Relaxed point defects in VLi3Cd28Se32 (P-43m)

Each is one defect in a periodic cell, named by the atoms that it adds and removes. Nearby atoms may have rearranged, and its site needn't be the most stable one. Unless it was free, the lattice is the bulk crystal's, which may come from another functional.

One interstitial Ag atom (AgCd28Li3Se32V, net moment 1 μB), relaxed in r2SCAN+rVV10 with the lattice free:
65
Lattice="12.1339 -0.0013 -0.0005 -0.0013 12.1133 0.0013 -0.0005 0.0013 12.1339" pbc="T T T"
Cd 3.047 9.072 0.126
Se 1.395 1.365 1.333
Se 10.789 10.684 1.34
Se 7.542 1.432 1.444
Se 10.689 4.586 1.439
Se 1.437 7.505 1.426
Se 4.612 10.684 1.424
Se 4.513 4.517 1.486
Se 7.601 7.605 1.485
Cd 0.033 3.007 3.014
Cd 6.019 3.005 3.009
Ag 9.123 3.01 3.005
Cd 2.999 6.1 2.978
Cd 9.117 6.107 3.012
Cd 0.158 9.068 3.041
Cd 6.014 9.117 2.973
Cd 3.054 11.95 3.048
Cd 9.116 12.067 3.013
Se 4.513 1.487 4.528
Se 1.538 4.52 4.53
Se 4.514 7.603 4.533
Se 10.644 7.605 4.528
Se 7.6 10.567 4.528
Se 10.685 1.432 4.587
Se 7.527 4.595 4.602
Se 1.409 10.707 4.606
Cd 2.961 9.149 6.025
Cd 2.994 2.971 6.115
Cd 9.119 3.005 6.109
Cd 0.011 6.057 6.067
Cd 9.156 9.117 6.115
Li 0.001 12.11 6.088
Cd 6.063 12.096 6.066
Cd 5.966 6.154 6.162
Se 1.434 1.417 7.519
Se 10.704 10.684 7.516
Se 7.601 1.487 7.616
Se 4.515 4.525 7.614
Se 10.643 4.517 7.616
Se 1.51 7.6 7.61
Se 7.596 7.603 7.615
Se 4.519 10.594 7.61
Cd 3.052 0.124 9.076
Cd 0.161 3.039 9.079
Cd 6.014 2.971 9.134
Cd 9.151 6.1 9.13
Cd 12.002 9.072 9.082
Cd 9.081 11.95 9.075
Cd 2.968 6.022 9.161
Cd 6.104 9.149 9.168
Se 7.599 4.52 10.591
Se 4.519 7.6 10.618
Se 4.61 1.417 10.694
Se 10.795 1.365 10.734
Se 1.411 4.604 10.717
Se 10.703 7.505 10.692
Se 7.522 10.707 10.72
Se 1.358 10.718 10.77
Cd 3.05 3.039 11.967
Cd 9.087 9.068 11.971
Cd 9.115 3.007 12.096
Li 0.003 6.085 12.125
Cd 6.061 6.057 12.117
V 0.005 12.103 12.123
Li 6.041 12.11 12.127
